Relaxed surfaces of SmCo2In (Pmma)

Miller indices refer to the conventional cell with roughly a = 5.1 Å, b = 4.0 Å, c = 7.2 Å. A slab's termination, or an adsorbate's site, needn't be the most stable one. Unless it was free, the lattice is the bulk crystal's, which may come from another functional.

A (001) slab (8 Co, 4 In and 4 Sm atoms), relaxed in RPBE:
16
Lattice="4.0486 0 0 0 5.1659 0 0 0 27.9578" pbc="T T F"
In 2.024 1.291 7.764
Sm 0 3.874 8.129
Co 0 1.291 9.726
Co 2.024 2.601 10.259
Co 2.024 5.148 10.259
Co 0 3.874 10.811
Sm 0 1.291 12.383
In 2.024 3.874 12.793
In 2.024 1.291 15.165
Sm 0 3.874 15.575
Co 0 1.291 17.147
Co 2.024 0.018 17.699
Co 2.024 2.565 17.699
Co 0 3.874 18.232
Sm 0 1.291 19.829
In 2.024 3.874 20.194

A (001) slab with H added as an adsorbate (16 Co, 1 H, 8 In and 8 Sm atoms, net moment 0.6 μB), relaxed in RPBE with the first 20 atoms held:
33
Lattice="4.0486 5.1659 0 -4.0486 5.1659 0 0 0 27.9578" pbc="T T F"
In -2.024 6.457 6.514
In 2.024 6.457 6.514
Sm 0 3.874 6.879
Sm 0 9.04 6.879
Co 0 1.291 8.476
Co 0 6.457 8.476
Co -2.024 2.601 9.009
Co 2.024 2.601 9.009
Co -2.024 5.148 9.009
Co 2.024 5.148 9.009
Co 0 3.874 9.561
Co 0 9.04 9.561
Sm 0 1.291 11.133
Sm 0 6.457 11.133
In -2.024 3.874 11.543
In 2.024 3.874 11.543
In -2.024 6.457 13.915
In 2.024 6.457 13.915
Sm 0 3.874 14.325
Sm 0 9.04 14.325
Co -0.003 1.296 15.913
Co 0.003 6.462 15.913
Co -2.024 2.616 16.426
Co -2.024 5.165 16.41
Co 2.024 5.193 16.455
Co -2.024 7.722 16.453
Co -0.011 3.904 16.994
Co 0.011 9.07 16.994
Sm -0.104 1.343 18.629
Sm 0.104 6.509 18.629
In 2.024 3.834 18.928
In -2.024 4.065 19
H 2.024 7.247 19.701

A (001) slab with H added as an adsorbate (16 Co, 1 H, 8 In and 8 Sm atoms, net moment 0.6 μB), relaxed in RPBE with the first 20 atoms held:
33
Lattice="4.0486 5.1659 0 -4.0486 5.1659 0 0 0 27.9578" pbc="T T F"
In -2.024 6.457 6.514
In 2.024 6.457 6.514
Sm 0 3.874 6.879
Sm 0 9.04 6.879
Co 0 1.291 8.476
Co 0 6.457 8.476
Co -2.024 2.601 9.009
Co 2.024 2.601 9.009
Co -2.024 5.148 9.009
Co 2.024 5.148 9.009
Co 0 3.874 9.561
Co 0 9.04 9.561
Sm 0 1.291 11.133
Sm 0 6.457 11.133
In -2.024 3.874 11.543
In 2.024 3.874 11.543
In -2.024 6.457 13.915
In 2.024 6.457 13.915
Sm 0 3.874 14.325
Sm 0 9.04 14.325
Co -0.006 1.291 15.92
Co 0.006 6.457 15.92
Co -2.024 2.588 16.449
Co -2.024 5.187 16.424
Co 2.024 5.161 16.449
Co -2.024 7.728 16.424
Co 0 3.874 16.986
Co 0 9.04 16.986
Sm -0.123 1.291 18.652
Sm 0.123 6.457 18.652
In 2.024 3.749 18.936
In -2.024 4 18.936
H 2.024 6.457 19.815

A (001) slab with N added as an adsorbate (16 Co, 8 In, 1 N and 8 Sm atoms, net moment 1.5 μB), relaxed in RPBE with the first 20 atoms held:
33
Lattice="4.0486 5.1659 0 -4.0486 5.1659 0 0 0 27.9578" pbc="T T F"
In -2.024 6.457 6.514
In 2.024 6.457 6.514
Sm 0 3.874 6.879
Sm 0 9.04 6.879
Co 0 1.291 8.476
Co 0 6.457 8.476
Co -2.024 2.601 9.009
Co 2.024 2.601 9.009
Co -2.024 5.148 9.009
Co 2.024 5.148 9.009
Co 0 3.874 9.561
Co 0 9.04 9.561
Sm 0 1.291 11.133
Sm 0 6.457 11.133
In -2.024 3.874 11.543
In 2.024 3.874 11.543
In -2.024 6.457 13.915
In 2.024 6.457 13.915
Sm 0 3.874 14.325
Sm 0 9.04 14.325
Co -0.005 1.296 15.935
Co 0.005 6.462 15.935
Co 2.024 2.64 16.425
Co -2.024 5.228 16.448
Co 2.024 5.168 16.439
Co 2.024 7.739 16.408
Co -0.002 3.915 16.98
Co 0.003 9.081 16.98
Sm 0.128 1.364 18.826
Sm -0.128 6.53 18.826
In -2.024 3.812 18.868
In 2.024 4.063 19.167
N -2.024 7.133 19.729

A (001) slab with N added as an adsorbate (16 Co, 8 In, 1 N and 8 Sm atoms, net moment 1.2 μB), relaxed in RPBE with the first 20 atoms held:
33
Lattice="4.0486 5.1659 0 -4.0486 5.1659 0 0 0 27.9578" pbc="T T F"
In -2.024 6.457 6.514
In 2.024 6.457 6.514
Sm 0 3.874 6.879
Sm 0 9.04 6.879
Co 0 1.291 8.476
Co 0 6.457 8.476
Co -2.024 2.601 9.009
Co 2.024 2.601 9.009
Co -2.024 5.148 9.009
Co 2.024 5.148 9.009
Co 0 3.874 9.561
Co 0 9.04 9.561
Sm 0 1.291 11.133
Sm 0 6.457 11.133
In -2.024 3.874 11.543
In 2.024 3.874 11.543
In -2.024 6.457 13.915
In 2.024 6.457 13.915
Sm 0 3.874 14.325
Sm 0 9.04 14.325
Co 0 1.283 15.931
Co 0 6.466 15.931
Co -2.028 5.188 16.462
Co 2.028 5.188 16.462
Co -2.02 7.727 16.462
Co 2.02 7.727 16.462
Co 0 9.04 16.933
Co 0 3.874 17.088
Sm 0 1.53 18.744
Sm 0 6.218 18.744
In -2.297 3.875 19.113
N 0 3.875 19.054
In 2.297 3.875 19.113

A (001) slab with N added as an adsorbate (16 Co, 8 In, 1 N and 8 Sm atoms, net moment 1.4 μB), relaxed in RPBE with the first 20 atoms held:
33
Lattice="4.0486 5.1659 0 -4.0486 5.1659 0 0 0 27.9578" pbc="T T F"
In -2.024 6.457 6.514
In 2.024 6.457 6.514
Sm 0 3.874 6.879
Sm 0 9.04 6.879
Co 0 1.291 8.476
Co 0 6.457 8.476
Co -2.024 2.601 9.009
Co 2.024 2.601 9.009
Co -2.024 5.148 9.009
Co 2.024 5.148 9.009
Co 0 3.874 9.561
Co 0 9.04 9.561
Sm 0 1.291 11.133
Sm 0 6.457 11.133
In -2.024 3.874 11.543
In 2.024 3.874 11.543
In -2.024 6.457 13.915
In 2.024 6.457 13.915
Sm 0 3.874 14.325
Sm 0 9.04 14.325
Co 0.028 1.291 15.924
Co -0.028 6.457 15.924
Co 2.024 2.608 16.415
Co -2.024 5.141 16.415
Co 2.024 5.176 16.405
Co 2.024 7.739 16.405
Co 0 3.874 17.004
Co 0 9.04 17.004
Sm 0.045 1.291 18.76
Sm -0.045 6.457 18.76
In -2.024 3.789 19.03
In 2.024 3.959 19.03
N 2.024 6.457 19.524

A (001) slab (16 Co, 8 In and 8 Sm atoms), relaxed in RPBE with the first 20 atoms held:
32
Lattice="4.0486 5.1659 0 -4.0486 5.1659 0 0 0 27.9578" pbc="T T F"
In -2.024 6.457 6.514
In 2.024 6.457 6.514
Sm 0 3.874 6.879
Sm 0 9.04 6.879
Co 0 1.291 8.476
Co 0 6.457 8.476
Co -2.024 2.601 9.009
Co 2.024 2.601 9.009
Co -2.024 5.148 9.009
Co 2.024 5.148 9.009
Co 0 3.874 9.561
Co 0 9.04 9.561
Sm 0 1.291 11.133
Sm 0 6.457 11.133
In -2.024 3.874 11.543
In 2.024 3.874 11.543
In -2.024 6.457 13.915
In 2.024 6.457 13.915
Sm 0 3.874 14.325
Sm 0 9.04 14.325
Co 0 1.296 15.887
Co 0 6.462 15.887
Co -2.024 5.195 16.445
Co 2.024 5.196 16.446
Co -2.024 7.738 16.446
Co 2.024 7.737 16.445
Co 0 3.888 16.98
Co 0 9.054 16.98
Sm 0.003 1.308 18.572
Sm -0.003 6.474 18.572
In -2.024 3.887 18.947
In 2.024 3.892 18.952
